Relaxed structures from a DFT study of an O vacancy holding one H in amorphous In-Zn oxide (In:Zn = 2:1)

They can include metastable forms and reference structures, such as a clean host or a free molecule. Learned potentials proposed many of the starting structures, and made any amorphous part.

A periodic cell (HIn48O95Zn24, net moment 1 μB), relaxed in r2SCAN:
168
Lattice="12.9793 0 0 0 12.9793 0 0 0 12.9793" pbc="T T T"
O 10.648 5.128 0.074
In 7.521 1.553 0.376
O 2.389 7.054 0.428
O 0.669 1.743 0.497
Zn 10.438 3.224 0.483
In 12.549 11.018 0.464
In 10.363 8.652 0.56
Zn 7.117 9.986 0.644
O 10.93 12.512 0.554
O 4.847 5.675 0.701
Zn 7.751 6.805 0.681
O 8.988 10.445 0.74
O 12.167 7.247 0.828
O 6.333 8.189 0.8
O 3.974 9.541 0.921
In 2.816 5.03 1.016
O 8.656 3.048 1.138
O 5.407 1.398 1.163
Zn 2.086 0.478 1.439
Zn 0.929 7.325 1.745
O 7.732 0.046 1.785
In 5.613 12.317 1.827
O 9.365 7.339 1.897
O 11.446 9.876 1.881
O 0.805 11.957 1.929
In 0.552 3.199 2.004
In 2.34 10.399 1.953
In 10.902 5.857 2.135
O 11.484 3.74 2.177
In 9.699 11.977 2.257
O 3.526 12.19 2.337
O 7.331 5.781 2.443
O 1.154 5.303 2.467
O 6.407 10.507 2.557
O 2.344 1.992 2.693
Zn 8.178 4.024 2.69
In 5.34 5.724 2.74
In 5.044 8.936 2.677
O 3.945 4.154 2.845
In 4.474 2.096 3.008
O 1.189 8.845 2.963
O 3.907 7.213 3.06
O 9.728 1.127 3.446
Zn 12.9 12.739 3.496
O 12.835 1.79 3.578
O 11.883 7.019 3.634
In 12.089 9.18 3.67
O 5.541 0.43 3.805
O 9.56 5.066 3.837
In 8.411 7.074 3.816
O 11.318 11.728 3.815
In 7.632 0.924 3.879
In 10.993 2.681 4.002
O 7.115 2.987 3.963
O 3.552 10.041 4.04
O 8.525 11.796 4.037
O 6.488 8.182 4.141
Zn 3.324 12.149 4.23
Zn 2.626 8.147 4.294
In 0.359 5.765 4.405
In 7.409 10.133 4.435
O 9.164 8.929 4.55
In 1.558 1.999 4.841
O 5.506 5.214 4.82
O 1.408 12.817 4.831
In 3.57 4.425 4.998
O 3.72 2.284 5.115
O 1.548 4.18 5.129
O 11.881 4.338 5.182
In 10.098 12.601 5.276
Zn 7.173 4.254 5.429
O 1.383 7.168 5.62
O 7.811 6.228 5.749
O 12.08 9.38 5.696
In 5.718 7.039 5.805
O 10.824 1.571 5.901
O 3.918 8.035 5.898
O 8.194 0.603 6.008
In 10.112 5.206 5.95
O 6.249 10.649 6.137
In 4.036 10.116 6.215
O 3.579 12.223 6.196
Zn 4.479 0.974 6.329
In 10.117 9.214 6.392
O 10.154 7.124 6.781
Zn 0.497 8.622 6.772
In 1.419 12.071 6.809
O 0.768 2.268 6.883
O 8.576 3.933 6.902
Zn 0.128 4.21 6.866
O 9.852 11.248 6.858
Zn 6.849 12.469 6.902
O 3.871 5.234 6.954
Zn 2.778 6.841 7.016
H 5.898 0.843 7.087
O 1.911 10.037 7.081
In 9.216 1.977 7.238
Zn 12.166 1.248 7.279
Zn 8.143 7.143 7.534
O 12.44 12.34 7.533
In 5.072 3.745 7.698
O 11.348 4.78 7.792
O 6.15 7.45 7.793
O 8.487 9.127 7.919
O 3.857 2.028 8.03
In 6.498 9.739 8.198
O 4.45 9.873 8.274
O 1.28 4.721 8.416
O 12.905 7.713 8.414
O 10.909 1.903 8.649
O 1.733 0.149 8.673
In 1.869 2.635 8.696
In 11.028 6.737 8.653
O 7.149 11.703 8.696
Zn 8.197 4.517 8.831
O 2.817 7.572 8.825
In 9.233 11.238 8.806
O 8.244 1.265 8.932
In 2.594 9.743 9.208
O 6.351 3.937 9.331
O 8.806 6.358 9.291
Zn 1.215 6.456 9.284
In 3.622 0.234 9.515
O 10.506 8.683 9.469
In 11.542 3.683 9.632
In 4.846 7.594 9.554
In 12.786 12.308 9.595
O 0.685 10.375 9.805
In 6.679 1.972 9.982
O 10.602 12.33 10.087
O 0.316 2.679 10.16
O 9.349 3.668 10.198
O 6.478 8.788 10.156
In 8.533 8.447 10.314
In 9.755 1.39 10.428
In 12.32 8.945 10.351
O 5.442 0.409 10.519
O 2.996 1.996 10.538
O 11.43 5.631 10.486
O 3.308 11.369 10.491
O 8.479 10.592 10.712
Zn 6.879 11.923 10.895
O 4.675 6.243 11.073
O 0.609 7.376 11.059
O 3.652 8.822 11.191
In 9.351 5.479 11.416
O 8.284 0.395 11.694
O 0.117 12.491 11.652
Zn 1.939 11.815 11.82
O 10.973 2.204 11.912
O 6.259 2.661 11.912
In 1.552 2.778 11.857
In 5.635 4.672 11.952
O 11.358 9.915 12.03
Zn 4.398 10.503 11.992
In 9.781 11.532 12.015
O 9.223 7.594 12.078
Zn 1.878 8.438 12.098
In 4.372 1.585 12.284
O 7.5 5.451 12.295
In 12.544 5.908 12.261
O 6.005 11.341 12.647
Zn 12.13 0.895 12.656
O 3.478 3.479 12.707
O 3.031 0.11 12.761
In 4.49 7.598 12.818
O 0.891 4.461 12.923
O 1.434 10.155 12.912

A periodic cell (HIn48O95Zn24, net moment 1 μB), relaxed in HSE06:
168
Lattice="12.9793 0 0 0 12.9793 0 0 0 12.9793" pbc="T T T"
O 10.659 5.133 0.065
In 7.451 1.632 0.392
O 2.411 7.002 0.409
O 0.584 1.697 0.528
Zn 10.388 3.238 0.484
In 12.576 10.974 0.522
O 10.919 12.427 0.533
O 4.844 5.582 0.644
In 10.393 8.624 0.583
Zn 7.13 9.986 0.625
Zn 7.771 6.817 0.708
O 9.017 10.422 0.724
O 12.182 7.219 0.832
O 6.329 8.177 0.778
O 3.977 9.511 0.919
In 2.804 4.981 1.003
O 8.598 3.104 1.142
O 5.378 1.372 1.151
Zn 2.064 0.459 1.422
O 7.738 0.082 1.735
Zn 0.954 7.274 1.731
In 5.631 12.325 1.837
O 9.382 7.327 1.901
O 11.502 9.806 1.902
In 0.529 3.173 1.993
In 2.375 10.384 1.955
O 0.821 11.916 1.963
In 10.914 5.841 2.134
O 11.466 3.736 2.19
In 9.645 12.031 2.226
O 3.541 12.181 2.348
O 1.178 5.246 2.463
O 7.301 5.816 2.461
O 6.41 10.51 2.535
O 2.298 1.95 2.712
Zn 8.188 4.069 2.721
In 5.317 5.672 2.72
In 5.071 8.925 2.651
O 3.955 4.113 2.888
O 1.237 8.804 2.939
In 4.397 2.052 2.974
O 3.949 7.208 3.015
O 9.691 1.182 3.427
Zn 12.884 12.73 3.506
O 12.829 1.792 3.591
O 11.948 6.964 3.614
In 12.168 9.08 3.652
O 11.247 11.804 3.75
O 5.573 0.477 3.756
O 9.568 5.158 3.844
In 8.404 7.099 3.817
In 7.623 0.982 3.878
In 11.002 2.667 4.008
O 7.191 3.038 4.024
O 3.561 10.026 4.04
O 8.481 11.831 4.007
O 6.493 8.221 4.133
Zn 3.262 12.119 4.234
Zn 2.669 8.116 4.277
In 0.406 5.718 4.399
In 7.393 10.162 4.425
O 9.126 8.95 4.56
O 5.482 5.25 4.835
In 1.537 1.988 4.854
O 1.376 12.806 4.864
O 3.686 2.228 5.107
In 3.615 4.351 5.058
O 1.578 4.163 5.156
O 11.883 4.329 5.167
In 10.052 12.613 5.242
Zn 7.172 4.307 5.466
O 1.407 7.142 5.607
O 7.803 6.267 5.749
O 12.088 9.361 5.654
In 5.747 7.075 5.78
O 10.811 1.549 5.889
In 10.139 5.237 5.935
O 3.935 8.028 5.89
O 8.185 0.619 5.995
O 6.243 10.657 6.133
In 4.041 10.106 6.215
O 3.566 12.2 6.194
Zn 4.423 0.973 6.382
In 10.123 9.243 6.357
Zn 0.511 8.606 6.749
O 10.162 7.157 6.76
O 9.88 11.268 6.841
In 1.425 12.065 6.834
O 0.759 2.255 6.9
O 8.621 3.972 6.904
Zn 0.147 4.2 6.86
Zn 6.831 12.501 6.898
O 3.849 5.151 7.012
Zn 2.829 6.815 7.007
H 5.884 0.883 7.08
O 1.918 10.037 7.082
In 9.206 2.001 7.206
Zn 12.146 1.23 7.278
Zn 8.15 7.176 7.531
O 12.458 12.333 7.567
In 5.086 3.725 7.812
O 11.369 4.832 7.759
O 6.156 7.485 7.771
O 8.513 9.17 7.92
O 3.822 2.038 8.064
In 6.518 9.766 8.184
O 4.466 9.833 8.269
O 12.913 7.715 8.405
O 1.235 4.695 8.467
O 10.896 1.939 8.621
In 11.029 6.77 8.627
O 1.74 0.13 8.692
In 1.84 2.638 8.724
O 7.157 11.727 8.684
Zn 8.225 4.508 8.842
O 2.83 7.577 8.816
In 9.223 11.281 8.777
O 8.248 1.339 8.899
In 2.603 9.748 9.191
O 8.824 6.382 9.275
Zn 1.228 6.461 9.281
O 6.395 3.913 9.424
In 4.861 7.653 9.537
O 10.533 8.698 9.477
In 3.591 0.266 9.575
In 11.555 3.726 9.567
In 12.803 12.291 9.604
O 0.7 10.36 9.805
In 6.757 1.934 10.127
O 6.521 8.809 10.124
O 10.586 12.343 10.091
O 0.252 2.65 10.162
O 9.417 3.715 10.201
In 8.56 8.477 10.295
In 12.353 8.919 10.333
In 9.765 1.418 10.399
O 5.396 0.446 10.546
O 11.461 5.663 10.456
O 3.308 11.355 10.479
O 2.932 2.033 10.562
O 8.495 10.644 10.706
Zn 6.881 11.97 10.935
O 4.732 6.276 11.034
O 0.625 7.377 11.064
O 3.679 8.802 11.203
In 9.424 5.538 11.387
O 8.071 0.666 11.565
O 0.098 12.457 11.647
In 5.791 4.766 11.843
Zn 1.924 11.776 11.814
In 1.437 2.728 11.884
O 10.885 2.124 11.976
O 6.126 2.748 11.964
O 9.28 7.642 12.048
O 11.431 9.861 12.05
Zn 4.403 10.492 11.994
In 9.909 11.388 11.975
Zn 1.905 8.425 12.103
In 12.544 5.91 12.248
In 4.305 1.608 12.308
O 7.601 5.504 12.287
O 6.013 11.33 12.645
O 3.005 0.082 12.748
Zn 12.077 0.836 12.66
In 4.491 7.553 12.826
O 3.218 3.269 12.933
O 0.821 4.447 12.911
O 1.447 10.135 12.933

A periodic cell (HIn48O95Zn24, charge -1), relaxed in r2SCAN:
168
Lattice="12.9793 0 0 0 12.9793 0 0 0 12.9793" pbc="T T T"
O 10.653 5.145 0.105
In 7.447 1.559 0.337
Zn 10.353 3.244 0.483
O 2.336 7.011 0.467
In 10.345 8.679 0.546
In 12.537 11.012 0.485
O 0.502 1.688 0.557
O 4.805 5.524 0.583
Zn 7.086 9.944 0.645
O 10.915 12.466 0.593
Zn 7.763 6.809 0.717
O 8.947 10.436 0.75
O 12.143 7.311 0.779
O 6.285 8.141 0.81
O 3.962 9.533 0.934
In 2.74 4.954 0.987
O 5.372 1.365 1.161
O 8.57 3.035 1.172
Zn 1.979 0.478 1.418
O 7.697 0.074 1.813
Zn 0.851 7.315 1.807
In 5.637 12.294 1.806
O 9.329 7.392 1.884
O 11.384 9.915 1.895
In 2.36 10.419 1.945
In 0.425 3.174 2.034
O 0.793 11.933 1.985
In 10.899 5.921 2.143
O 11.347 3.716 2.223
In 9.735 11.864 2.301
O 7.334 5.745 2.422
O 3.581 12.313 2.429
O 1.097 5.221 2.467
In 5.318 5.643 2.617
O 6.378 10.492 2.58
O 2.183 1.943 2.731
In 5.03 8.891 2.686
O 3.892 4.083 2.8
Zn 8.305 4.095 2.752
In 4.261 1.995 2.892
O 1.183 8.886 2.947
O 3.906 7.15 3.039
O 9.89 0.893 3.404
O 12.055 7.075 3.512
Zn 12.823 12.769 3.514
O 12.763 1.792 3.652
In 12.118 9.275 3.691
In 8.357 7.08 3.845
O 5.661 0.706 3.921
In 7.787 0.931 3.864
O 9.639 5.335 3.857
O 11.388 11.574 3.923
In 10.88 2.627 4.041
O 3.496 10.021 3.972
O 8.544 11.744 4.06
O 6.449 8.163 4.16
Zn 3.056 12.06 4.217
O 8.064 2.998 4.322
Zn 2.606 8.13 4.272
In 0.36 5.725 4.418
In 7.385 10.106 4.461
O 5.595 5.089 4.642
O 9.139 8.916 4.568
In 1.498 2.009 4.913
O 1.299 12.818 4.879
In 3.636 4.355 4.956
O 3.662 2.217 5.115
O 1.593 4.194 5.197
O 11.897 4.29 5.166
In 10.141 12.527 5.334
Zn 7.207 4.205 5.6
O 1.373 7.155 5.619
O 12.069 9.307 5.725
Zn 4.81 0.755 5.758
O 7.735 6.227 5.795
In 5.628 6.901 5.789
O 10.792 1.542 5.933
O 3.907 8.073 5.861
O 8.217 0.527 6.042
In 10.185 5.191 5.966
O 6.242 10.655 6.14
O 3.568 12.196 6.082
In 4.042 10.126 6.192
In 10.104 9.165 6.4
O 4.048 5.387 6.783
O 10.15 7.095 6.796
Zn 0.511 8.606 6.781
In 1.416 12.078 6.841
Zn 0.279 4.263 6.941
O 9.913 11.182 6.902
O 0.825 2.309 6.991
Zn 2.774 6.824 6.996
Zn 6.865 12.467 6.97
H 5.67 0.637 7.131
O 8.761 4.022 7.05
O 1.893 10.043 7.074
In 9.127 1.987 7.23
Zn 12.149 1.362 7.331
In 5.352 3.865 7.521
Zn 8.08 7.115 7.534
O 12.445 12.441 7.572
O 11.539 4.832 7.811
O 6.076 7.503 7.77
O 8.439 9.089 7.916
In 6.461 9.748 8.197
O 4.428 10.091 8.272
O 1.542 4.789 8.417
O 12.926 7.724 8.444
O 4.234 2.296 8.474
O 1.831 0.184 8.605
O 10.793 1.907 8.669
In 11.039 6.774 8.658
O 7.237 11.69 8.714
In 2.05 2.686 8.774
O 2.838 7.628 8.79
Zn 8.186 4.519 8.91
In 9.302 11.104 8.85
O 8 1.55 8.96
In 2.582 9.754 9.196
O 8.832 6.416 9.304
Zn 1.259 6.485 9.314
O 10.509 8.815 9.403
In 3.641 0.116 9.514
O 6.321 4.21 9.488
In 11.501 3.687 9.626
In 4.841 7.565 9.553
In 12.715 12.354 9.614
In 6.177 2.085 9.73
O 0.664 10.432 9.782
O 0.317 2.742 10.087
O 10.537 12.368 10.104
O 9.397 3.746 10.249
O 6.443 8.785 10.156
In 8.508 8.442 10.284
In 12.32 8.983 10.347
In 9.547 1.463 10.418
O 5.413 0.32 10.544
O 11.444 5.679 10.482
O 3.263 11.309 10.547
O 2.849 1.789 10.647
O 8.456 10.557 10.755
Zn 6.894 11.95 10.887
O 4.601 6.22 11.053
O 0.622 7.415 11.056
O 3.647 8.783 11.232
In 9.409 5.549 11.423
O 0.093 12.549 11.648
In 5.802 4.713 11.714
O 8.29 0.331 11.759
O 6.117 2.628 11.834
Zn 1.889 11.815 11.817
O 10.858 2.192 11.91
In 1.376 2.682 11.89
O 9.265 7.637 12.034
O 11.355 9.947 12.024
Zn 4.383 10.477 12.027
In 9.739 11.558 12.033
Zn 1.874 8.438 12.143
In 4.274 1.528 12.309
O 7.563 5.501 12.301
In 12.546 5.945 12.256
Zn 11.979 0.875 12.66
O 5.996 11.325 12.68
In 4.444 7.516 12.827
O 3.161 3.188 12.948
O 0.782 4.433 12.903
O 1.407 10.156 12.93
O 3.036 12.941 12.866

A periodic cell (HIn48O95Zn24, charge -1), relaxed in HSE06:
168
Lattice="12.9793 0 0 0 12.9793 0 0 0 12.9793" pbc="T T T"
O 10.655 5.119 0.102
In 7.42 1.567 0.345
O 2.379 6.958 0.397
O 0.531 1.669 0.536
Zn 10.338 3.229 0.505
In 12.516 10.979 0.54
O 4.83 5.507 0.571
In 10.351 8.661 0.591
O 10.896 12.438 0.622
Zn 7.764 6.806 0.737
Zn 7.086 9.963 0.655
O 12.155 7.24 0.819
O 6.295 8.15 0.793
O 8.959 10.438 0.8
O 3.948 9.486 0.907
In 2.78 4.925 0.956
O 8.539 3.049 1.144
O 5.355 1.353 1.16
Zn 2.012 0.434 1.414
Zn 0.925 7.231 1.733
O 7.679 0.094 1.825
In 5.611 12.299 1.824
O 9.353 7.355 1.911
O 11.448 9.824 1.927
In 2.346 10.352 1.927
In 0.473 3.154 2.002
O 0.799 11.894 1.997
O 11.404 3.7 2.22
In 10.881 5.855 2.15
In 9.648 11.991 2.317
O 1.14 5.205 2.447
O 7.309 5.776 2.43
O 3.551 12.21 2.36
In 5.303 5.655 2.618
O 6.36 10.499 2.574
O 2.226 1.913 2.717
Zn 8.209 4.061 2.747
In 5.03 8.893 2.663
O 3.913 4.083 2.807
In 4.292 2.029 2.906
O 1.19 8.778 2.905
O 3.903 7.166 2.975
O 9.759 1.077 3.461
Zn 12.831 12.737 3.529
O 12.813 1.789 3.63
O 11.968 6.955 3.595
In 12.156 9.072 3.652
O 11.252 11.732 3.837
O 5.575 0.613 3.885
In 7.684 0.973 3.901
O 9.585 5.229 3.857
In 8.344 7.058 3.85
O 3.469 9.975 3.931
In 10.983 2.634 4.067
O 8.469 11.804 4.087
O 7.524 3.02 4.194
O 6.438 8.184 4.151
Zn 3.033 12.016 4.155
Zn 2.627 8.098 4.251
In 0.398 5.692 4.399
In 7.365 10.116 4.445
O 5.528 5.206 4.649
O 9.098 8.918 4.564
In 1.517 2.008 4.914
O 1.302 12.819 4.891
In 3.663 4.352 4.999
O 3.666 2.228 5.119
O 1.623 4.19 5.167
O 11.905 4.296 5.171
In 10.068 12.573 5.332
Zn 7.133 4.233 5.631
O 1.353 7.165 5.599
O 12.069 9.339 5.652
Zn 4.764 0.736 5.752
O 7.745 6.254 5.79
In 5.635 6.95 5.793
In 10.197 5.22 5.948
O 3.901 8.084 5.854
O 10.808 1.521 5.968
O 3.606 12.125 5.98
O 8.192 0.578 6.08
O 6.248 10.648 6.144
In 4.058 10.108 6.188
In 10.109 9.203 6.347
O 4.013 5.415 6.805
O 10.179 7.129 6.77
Zn 0.484 8.633 6.768
O 10.015 11.218 6.929
In 1.525 12.124 6.852
O 0.797 2.344 6.956
O 8.804 4.008 7
Zn 0.284 4.27 6.954
Zn 2.757 6.847 6.988
Zn 6.839 12.482 6.982
H 5.625 0.666 7.144
O 1.884 10.072 7.099
In 9.152 1.99 7.278
Zn 12.17 1.355 7.377
Zn 8.1 7.152 7.523
In 5.396 4.035 7.611
O 12.646 12.502 7.742
O 11.53 4.853 7.81
O 6.084 7.524 7.763
O 8.465 9.135 7.876
O 2.283 0.464 8.244
In 6.469 9.745 8.189
O 4.428 10.041 8.272
O 1.54 4.773 8.421
O 12.917 7.73 8.437
O 4.329 2.545 8.604
In 11.035 6.787 8.643
O 10.793 1.892 8.709
In 2.111 2.66 8.731
O 7.228 11.685 8.709
O 2.832 7.632 8.798
In 9.257 11.071 8.834
Zn 8.255 4.525 8.885
O 7.997 1.599 9.001
In 2.56 9.737 9.176
O 8.866 6.44 9.284
Zn 1.25 6.476 9.305
O 10.507 8.809 9.435
In 3.687 0.078 9.575
In 11.535 3.7 9.602
O 6.425 4.273 9.553
In 4.841 7.602 9.551
In 6.165 2.147 9.744
In 12.523 12.194 9.72
O 0.632 10.381 9.818
O 0.341 2.757 10.058
O 6.483 8.772 10.123
O 10.454 12.331 10.118
O 9.459 3.765 10.246
In 8.525 8.437 10.316
In 12.3 8.927 10.398
In 9.534 1.493 10.452
O 11.464 5.689 10.478
O 3.202 11.29 10.522
O 5.443 0.348 10.554
O 2.824 1.726 10.646
O 8.446 10.551 10.769
Zn 6.903 11.971 10.918
O 4.67 6.252 11.045
O 0.611 7.397 11.074
O 3.668 8.784 11.221
In 9.442 5.555 11.422
In 5.863 4.741 11.701
O 0.053 12.511 11.674
O 8.293 0.338 11.79
Zn 1.856 11.796 11.837
O 6.094 2.649 11.851
In 1.368 2.67 11.859
O 10.837 2.144 11.953
O 9.311 7.641 12.045
Zn 1.902 8.425 12.119
O 11.346 9.939 12.058
Zn 4.358 10.479 12.052
In 9.712 11.533 12.069
In 4.261 1.534 12.307
O 7.61 5.522 12.3
In 12.541 5.911 12.266
Zn 11.974 0.851 12.711
O 5.983 11.326 12.687
In 4.471 7.501 12.815
O 3.051 12.919 12.831
O 3.139 3.171 12.923
O 0.788 4.411 12.893
O 1.382 10.128 12.935

A periodic cell (In48O96Zn24), relaxed in r2SCAN:
168
Lattice="12.9793 0 0 0 12.9793 0 0 0 12.9793" pbc="T T T"
O 0.761 4.452 0.014
O 3.304 12.706 0.019
O 10.524 5.148 0.103
O 1.364 9.946 0.072
In 7.358 1.631 0.268
Zn 10.355 3.217 0.413
In 12.623 11.033 0.386
O 0.617 1.697 0.463
In 4.31 7.698 0.5
In 10.333 8.69 0.595
O 11.006 12.49 0.568
O 4.73 5.645 0.666
Zn 7.703 6.844 0.704
O 2.24 6.989 0.684
O 12.061 7.276 0.814
Zn 7.11 9.989 0.796
O 8.975 10.471 0.834
O 5.322 1.524 1.04
O 8.533 3.109 1.026
In 2.712 4.907 1.104
O 6.309 8.223 1.065
O 3.991 9.764 1.164
Zn 2.106 0.49 1.401
In 5.574 12.348 1.614
O 7.565 0.177 1.795
Zn 0.705 7.25 1.942
O 9.311 7.419 1.938
O 11.432 9.963 1.912
In 0.354 3.123 2.018
In 2.189 10.298 2.011
O 0.88 11.97 1.98
O 11.275 3.681 2.168
In 10.845 5.901 2.187
O 7.345 5.736 2.439
In 9.94 11.789 2.35
O 2.171 2.078 2.647
O 1.075 5.13 2.562
O 3.79 12.795 2.637
Zn 8.346 4.095 2.653
In 5.353 5.648 2.748
O 6.39 10.666 2.704
In 4.284 1.968 2.932
O 3.916 4.13 2.882
In 5.083 9.095 2.946
O 4.007 7.279 2.96
O 1.13 8.827 3.09
O 9.957 0.793 3.332
O 12.102 7.023 3.524
Zn 12.862 12.774 3.512
O 12.729 1.781 3.647
In 7.843 0.9 3.813
In 12.046 9.253 3.759
O 9.628 5.42 3.941
In 8.378 7.138 3.887
In 10.783 2.593 4.013
O 3.418 10.122 3.975
O 11.49 11.533 4.021
O 8.645 11.732 4.048
O 5.814 1.176 4.192
O 8.436 2.982 4.245
Zn 3.051 12.154 4.21
Zn 2.588 8.111 4.313
O 6.496 8.211 4.283
In 0.379 5.645 4.51
In 7.472 10.155 4.537
O 9.225 8.944 4.636
O 5.738 4.944 4.749
In 1.428 2.092 4.92
O 1.306 12.883 4.891
O 11.896 4.182 5.042
In 3.755 4.256 5.114
O 3.541 2.193 5.16
O 1.664 4.231 5.408
Zn 7.528 4.341 5.401
In 10.167 12.482 5.381
O 1.391 7.145 5.657
O 3.941 8.116 5.838
O 12.04 9.258 5.796
Zn 4.798 0.872 5.857
O 10.794 1.485 5.937
O 7.725 6.308 5.867
In 5.664 6.886 5.909
O 8.209 0.501 6.036
In 10.376 5.155 6.009
O 3.621 12.201 6.047
In 4.067 10.166 6.146
O 6.272 10.646 6.188
In 10.111 9.125 6.526
O 4.162 5.516 6.755
Zn 0.5 8.568 6.806
In 1.462 12.078 6.804
O 10.176 7.023 6.883
O 8.827 4.008 6.956
O 1.893 10.027 7.021
O 9.977 11.183 7.016
O 0.899 2.272 7.105
Zn 2.768 6.888 7.072
Zn 6.942 12.481 7.072
In 9.139 1.963 7.232
Zn 12.142 1.449 7.327
Zn 0.697 4.291 7.291
Zn 8.08 7.083 7.631
O 5.439 0.634 7.652
O 12.601 12.575 7.675
O 11.799 4.796 7.836
O 6.031 7.539 7.896
O 8.457 9.08 7.982
In 6.425 9.649 8.2
O 4.411 10.358 8.267
O 2.028 5.213 8.396
O 12.96 7.727 8.505
O 6.288 3.982 8.627
In 4.22 4.641 8.649
O 2.295 12.834 8.563
O 10.806 1.913 8.7
In 11.097 6.7 8.717
Zn 8.088 4.496 8.834
O 7.115 11.589 8.813
O 8.02 1.412 8.909
In 2.012 1.909 8.915
O 3.918 2.654 8.946
O 2.96 7.819 8.901
In 9.178 11.122 8.902
In 4.298 12.359 8.991
In 2.461 9.845 9.12
In 6.024 2.007 9.299
O 8.769 6.361 9.363
Zn 1.361 6.653 9.445
O 10.502 8.653 9.5
In 11.481 3.644 9.687
O 0.527 10.367 9.708
In 12.488 12.178 9.659
In 4.846 7.617 9.931
O 0.479 2.99 9.991
O 10.444 12.367 10.136
O 9.288 3.727 10.211
O 6.453 8.842 10.232
In 9.455 1.496 10.424
O 4.53 5.65 10.446
In 8.512 8.422 10.36
In 12.291 8.91 10.442
O 5.39 0.288 10.522
O 11.363 5.608 10.528
O 3.274 11.14 10.596
O 8.472 10.537 10.829
O 2.488 1.294 10.933
Zn 6.877 11.954 10.983
O 0.599 7.344 11.139
In 9.208 5.485 11.447
Zn 2.067 12.385 11.507
O 6.111 2.623 11.572
O 3.799 8.517 11.617
O 0.121 12.484 11.624
O 8.3 0.333 11.806
O 10.943 2.237 11.799
In 1.449 2.864 11.847
In 5.482 4.576 11.974
O 11.321 9.938 12.046
In 4.301 1.437 12.104
O 9.153 7.597 12.147
In 9.709 11.591 12.108
O 7.281 5.584 12.225
Zn 1.878 8.312 12.217
Zn 4.216 10.556 12.225
In 12.43 5.896 12.304
Zn 12.059 0.907 12.6
O 3.4 3.456 12.585
O 6.006 11.285 12.72
